Relaxed surfaces of BaSr2TiO5 (P4/ncc)

Miller indices refer to the conventional cell with roughly a = 7.1 Å, c = 11.6 Å. A slab's termination, or an adsorbate's site, needn't be the most stable one. Unless it was free, the lattice is the bulk crystal's, which may come from another functional.

A (100) slab (8 Ba, 40 O, 16 Sr and 8 Ti atoms), relaxed in r2SCAN+U:
72
Lattice="7.0602 0 0 0 11.4944 0 0 0 30.8721" pbc="T T F"
Sr 3.016 2.883 8.298
Sr 0.514 8.631 8.298
O 3.972 0.906 9.048
O 3.998 4.863 9.013
O 6.618 6.653 9.048
O 6.593 10.61 9.013
Ti 5.291 0.004 9.956
Ti 5.299 5.751 9.956
O 1.884 2.918 10.191
O 1.646 8.666 10.191
Ba 1.778 5.745 10.337
Ba 1.753 11.492 10.337
O 6.127 1.152 11.085
O 6.11 4.601 11.102
O 4.463 6.899 11.085
O 4.48 10.348 11.102
Sr 4.139 2.872 11.521
Sr 6.451 8.619 11.521
Sr 0.423 2.88 12.244
Sr 3.108 8.627 12.244
O 2.737 1.119 12.68
O 2.773 4.643 12.703
O 0.793 6.866 12.68
O 0.757 10.39 12.703
Ba 5.296 0.009 13.589
Ba 5.295 5.756 13.589
Ti 1.765 0.002 13.733
O 5.31 2.834 13.66
Ti 1.765 5.749 13.733
O 5.281 8.581 13.66
O 0.79 1.146 14.728
O 0.753 4.591 14.676
O 2.741 6.893 14.728
O 2.777 10.339 14.676
Sr 3 2.874 14.992
Sr 0.53 8.621 14.992
Sr 6.53 2.873 15.88
Sr 4.06 8.621 15.88
O 4.32 4.601 16.145
O 6.271 10.348 16.145
O 4.283 1.156 16.196
O 6.308 6.903 16.196
Ti 5.295 5.745 17.14
Ti 5.296 11.492 17.14
O 1.779 2.914 17.212
O 1.751 8.661 17.212
Ba 1.765 5.739 17.283
Ba 1.765 11.486 17.283
O 6.303 1.105 18.169
O 6.267 4.628 18.192
O 4.287 6.852 18.169
O 4.323 10.375 18.192
Sr 3.953 2.868 18.629
Sr 6.638 8.615 18.629
Sr 0.609 2.876 19.351
Sr 2.921 8.623 19.351
O 2.58 1.146 19.77
O 2.597 4.595 19.787
O 0.95 6.894 19.77
O 0.933 10.343 19.787
Ba 5.308 0.002 20.536
Ba 5.283 5.75 20.536
O 5.414 2.829 20.681
O 5.176 8.576 20.681
Ti 1.761 5.743 20.916
Ti 1.769 11.49 20.916
O 0.442 4.841 21.824
O 3.088 10.589 21.824
O 0.468 0.885 21.859
O 3.062 6.632 21.859
Sr 6.546 2.864 22.574
Sr 4.044 8.611 22.574

A (101) slab (8 Ba, 40 O, 16 Sr and 8 Ti atoms), relaxed in r2SCAN+U with the first 30 atoms held:
72
Lattice="7.0602 0 0 0 13.4896 0 0 0 27.7748" pbc="T T F"
Sr 0.476 3.9 11.978
Sr 4.006 10.644 11.978
O 2.722 8.534 12.102
O 6.326 1.751 12.165
Ba 1.765 0.262 12.373
Ti 5.295 0.278 12.383
Ti 1.765 7.023 12.383
Ba 5.295 7.039 12.394
O 2.796 5.55 12.602
O 6.252 12.256 12.665
Sr 4.006 3.402 12.789
Sr 0.476 10.146 12.789
O 4.264 0.749 13.796
O 5.295 9.393 13.839
O 1.765 2.805 13.936
O 6.252 4.743 13.916
O 0.808 7.455 13.859
O 2.796 11.449 13.979
Sr 6.584 2.052 14.986
Sr 3.054 8.797 14.986
O 0.808 13.432 15.11
O 4.264 6.648 15.173
Ba 1.765 5.159 15.381
Ti 5.295 5.175 15.391
Ti 1.765 11.92 15.391
Ba 5.295 11.937 15.402
O 0.734 10.447 15.61
O 4.338 3.664 15.673
Sr 3.054 1.554 15.797
Sr 6.584 8.299 15.797
O 3.21 1.499 8.32
O 1.756 6.585 8.411
O 6.851 9.835 8.376
Sr 6.744 5.752 8.928
O 0.745 3.492 9.032
Sr 2.925 12.549 9.096
Ba 1.999 8.799 9.154
O 4.172 10.466 9.236
Ti 1.829 2.063 9.337
O 4.853 7.416 9.323
Ti 5.467 9.159 9.307
Ba 5.423 2.165 9.496
O 0.806 0.543 9.598
Sr 3.13 5.342 9.737
Sr 6.668 11.867 9.936
O 5.247 4.384 10.658
O 4.438 13.318 10.833
O 2.597 2.553 10.925
O 1.721 11.459 10.916
O 6.069 9.494 10.995
O 0.612 6.474 11.115
O 6.448 5.724 16.66
O 0.991 2.705 16.78
O 4.463 9.646 16.85
O 5.339 0.739 16.859
O 2.622 12.37 16.941
O 1.813 7.814 17.117
Sr 0.392 0.331 17.839
Sr 3.93 6.856 18.038
O 6.254 11.655 18.176
Ba 1.637 10.033 18.279
Ti 5.231 10.135 18.437
O 2.889 1.733 18.539
Ti 1.594 3.039 18.467
O 2.207 4.782 18.452
Ba 5.062 3.399 18.621
O 6.316 8.706 18.743
Sr 4.135 13.139 18.678
Sr 0.316 6.447 18.846
O 0.209 2.364 19.398
O 5.304 5.614 19.364
O 3.851 10.699 19.454

A (111) slab (12 Ba, 60 O, 24 Sr and 12 Ti atoms), relaxed in r2SCAN+U with the first 58 atoms held:
108
Lattice="9.9847 0 0 4.9923 12.5318 0 0 0 31.2075" pbc="T T F"
O 9.985 4.839 12.133
O 4.992 5.009 12.206
Sr 10.658 11.19 12.169
Sr 14.304 11.19 12.169
O 2.548 2.9 12.479
O 1.09 0.269 12.812
Sr 7.489 4.656 12.787
O 12.533 9.04 12.768
O 3.902 0.227 12.908
Ti 2.496 1.294 13.314
Ti 7.489 1.294 13.314
Ba 4.992 7.542 13.306
Ba 9.985 7.577 13.322
O 6.083 2.361 13.721
O 8.894 2.319 13.816
Sr 7.489 10.464 13.842
O 2.444 6.079 13.86
O 12.429 12.22 14.149
O 9.985 10.111 14.422
Sr 4.319 3.93 14.459
Sr 10.658 3.93 14.459
O 4.992 10.28 14.496
O 7.436 8.171 14.769
O 2.444 1.78 15.058
O 8.894 5.54 15.101
Sr 12.481 9.927 15.076
O 6.083 5.498 15.197
Ba 4.992 0.317 15.611
Ba 9.985 0.282 15.596
Ti 7.489 6.565 15.604
Ti 12.481 6.565 15.604
O 3.902 7.632 16.01
Sr 7.489 3.203 16.131
O 11.075 7.591 16.106
O 7.541 11.351 16.15
O 2.548 4.959 16.439
O 4.992 2.85 16.712
Sr 5.665 9.201 16.749
Sr 9.312 9.201 16.749
O 9.985 3.02 16.785
O 7.541 0.911 17.058
O 7.541 7.051 17.347
Sr 2.496 2.667 17.366
O 11.075 10.812 17.391
O 13.887 10.77 17.487
Ba 4.992 5.589 17.901
Ba 9.985 5.553 17.886
Ti 7.489 11.837 17.893
Ti 12.481 11.837 17.893
O 1.09 0.372 18.3
O 3.902 0.33 18.396
O 7.436 4.09 18.439
Sr 12.481 8.475 18.421
O 7.436 10.231 18.728
Sr 5.665 1.941 19.038
Sr 9.312 1.941 19.038
O 4.992 8.122 19.001
O 9.985 8.291 19.075
O 7.952 5.128 8.238
O 7.999 1.954 8.581
Ti 7.218 3.6 8.779
O 5.403 3.797 8.937
Ba 4.966 9.835 8.947
Sr 12.021 12.419 9.213
O 7.054 8.425 9.283
O 5.327 12.015 9.905
Sr 5.736 5.989 9.976
O 4.891 0.025 10.092
Sr 9.216 5.936 10.081
O 12.584 10.166 10.148
O 7.612 3.853 10.586
O 3.916 7.525 10.583
Sr 7.691 11.879 10.605
Ba 9.676 2.061 10.722
O 11.071 7.38 10.823
Ti 12.455 8.532 10.997
Ti 7.44 8.644 11.007
Ba 5.058 2.4 11.078
O 8.769 9.772 11.538
O 7.562 0.735 11.568
Sr 2.456 5.265 11.638
O 7.55 6.935 11.695
O 6.016 9.534 11.661
O 3.968 3.596 19.546
O 12.42 6.196 19.512
Sr 7.529 7.865 19.569
O 12.407 12.396 19.639
O 11.2 3.359 19.67
Ba 4.927 10.73 20.13
Ti 2.545 4.487 20.201
Ti 7.514 4.599 20.211
O 8.898 5.75 20.384
Ba 10.293 11.069 20.485
Sr 2.294 1.252 20.602
O 6.069 5.605 20.624
O 12.357 9.277 20.622
O 10.086 0.574 21.115
O 7.385 2.965 21.06
Sr 10.754 7.194 21.126
Sr 4.249 7.142 21.232
O 4.657 1.116 21.302
O 2.931 4.706 21.924
Sr 7.949 0.712 21.995
Ba 5.019 3.295 22.261
O 4.582 9.333 22.271
Ti 12.752 9.531 22.428
O 11.97 11.176 22.627
O 12.017 8.002 22.969

A (211) slab (16 Ba, 80 O, 32 Sr and 16 Ti atoms), relaxed in r2SCAN+U with the first 66 atoms held:
144
Lattice="13.4896 0 0 -6.0991 13.9505 0 0 0 29.6644" pbc="T T F"
Sr 4.047 6.066 12.344
Sr 0.998 13.042 12.344
O 3.242 8.405 12.374
O 6.253 1.412 12.47
Ba -0.94 3.178 12.544
Ti 5.821 3.169 12.549
Ti 2.771 10.144 12.549
O 1.356 4.975 12.599
Ba -3.957 10.136 12.554
O -1.655 12.042 12.63
O 12.23 0.333 13.103
O 9.141 7.217 13.071
O 7.332 3.897 13.232
O 1.603 1.83 13.334
O -1.603 8.889 13.285
O 4.244 10.855 13.327
O 3.146 13.815 13.292
O 6.157 6.823 13.388
O 4.348 3.502 13.549
O 1.26 10.386 13.517
O -1.356 5.744 14.021
O -4.444 12.627 13.989
Ba 3.957 0.584 14.066
Ti 10.718 0.575 14.071
Ba 0.94 7.541 14.076
Ti 7.669 7.55 14.071
O 7.236 9.307 14.15
O 10.247 2.315 14.245
Sr 9.442 4.653 14.276
Sr 6.393 11.628 14.276
Sr 2.2 3.954 14.687
Sr -0.85 10.929 14.687
O 3.294 6.295 14.808
O 0.401 13.187 14.857
Sr 7.595 1.577 14.978
Sr 4.545 8.552 14.978
Sr 0.352 0.878 15.388
O -0.453 3.216 15.419
Sr -2.698 7.853 15.388
O -3.541 10.174 15.515
Ba 5.837 4.947 15.598
Ti -0.924 4.956 15.593
Ti -3.973 11.931 15.593
Ba 2.755 11.94 15.588
O 5.051 13.737 15.643
O 8.139 6.854 15.675
O 5.446 2.028 16.116
O 2.435 9.095 16.148
O 8.191 3.7 16.33
O -0.549 8.626 16.337
O -2.462 12.658 16.276
O 2.462 1.634 16.433
O 0.549 5.666 16.372
O 5.299 10.592 16.379
O 11.054 5.197 16.561
O 8.044 12.264 16.593
O 5.35 7.439 17.034
O 8.438 0.555 17.066
Ti 3.973 2.361 17.116
Ba 10.735 2.353 17.121
Ti 0.924 9.337 17.116
Ba 7.652 9.345 17.111
O 3.541 4.118 17.194
Sr 2.698 6.44 17.321
O 0.453 11.077 17.29
Sr -0.352 13.415 17.321
O 8.973 9.535 8.137
O 12.131 2.59 8.159
O 0.87 9.796 9.024
Sr 1.426 11.958 9.022
Sr 4.593 5.286 9.118
Sr 10.904 4.34 9.337
O 9.522 6.509 9.286
Sr 7.862 11.3 9.346
Ti 12.535 1.463 9.448
Ti 9.399 8.387 9.404
O 6.609 13.55 9.358
Ba 2.532 8.335 9.647
Ba 5.854 1.201 9.731
O 2.452 5.424 10.019
O -0.654 12.577 10.031
O 7.96 0.274 10.232
O 5.145 7.033 10.298
O 0.477 1.976 10.515
O -2.661 8.874 10.451
O 11.121 1.736 10.624
O -0.735 5.068 10.61
O 8.023 8.683 10.624
O -3.778 12.069 10.628
O 5.452 3.756 10.805
O 2.644 11.028 10.946
Ti 0.879 5.716 11.004
Sr -0.576 9.731 11.032
Ti -2.181 12.764 11.044
Ba 4.72 12.892 11.046
Ba 7.794 5.942 11.063
O 3.669 0.612 11.213
O 0.595 7.476 11.277
Sr 2.484 2.787 11.377
O 9.874 4.394 11.638
O 6.754 11.4 11.602
Sr 9.044 2.116 11.684
Sr 5.948 9.096 11.685
Sr -2.196 6.854 11.845
Sr -5.303 13.77 11.8
Sr 5.891 12.627 17.82
Sr 8.998 5.712 17.864
O -0.079 1.137 18.026
Sr 0.75 3.414 17.98
Sr -2.253 10.385 17.979
O -3.059 8.082 18.063
Sr 7.31 2.743 18.288
O 3.101 12.005 18.388
O 6.125 4.919 18.451
Ba -1.025 6.589 18.618
Ti 5.876 6.717 18.62
Sr 4.271 9.751 18.632
Ba -4.099 13.54 18.601
O 1.052 8.453 18.719
Ti 2.816 13.765 18.66
O 4.343 1.775 18.86
O -1.326 3.794 19.04
O 7.474 7.412 19.036
O -4.328 10.798 19.041
O 10.53 0.462 19.054
O 9.318 3.555 19.15
O 6.356 10.607 19.213
O 1.835 5.257 19.432
O -1.45 12.449 19.367
O 7.343 0.107 19.645
O 4.35 6.905 19.634
Ba 3.94 4.329 19.933
Ba 1.163 11.146 20.017
Ti 10.749 4.067 20.216
Sr 12.38 1.191 20.327
O 10.576 5.931 20.306
Sr 9.323 8.181 20.318
Ti 7.786 11.094 20.261
O 7.663 12.973 20.378
Sr 5.201 0.245 20.547
Sr 2.269 7.523 20.642
O 2.825 9.685 20.641
O 11.153 2.941 21.505
O 8.212 9.946 21.527
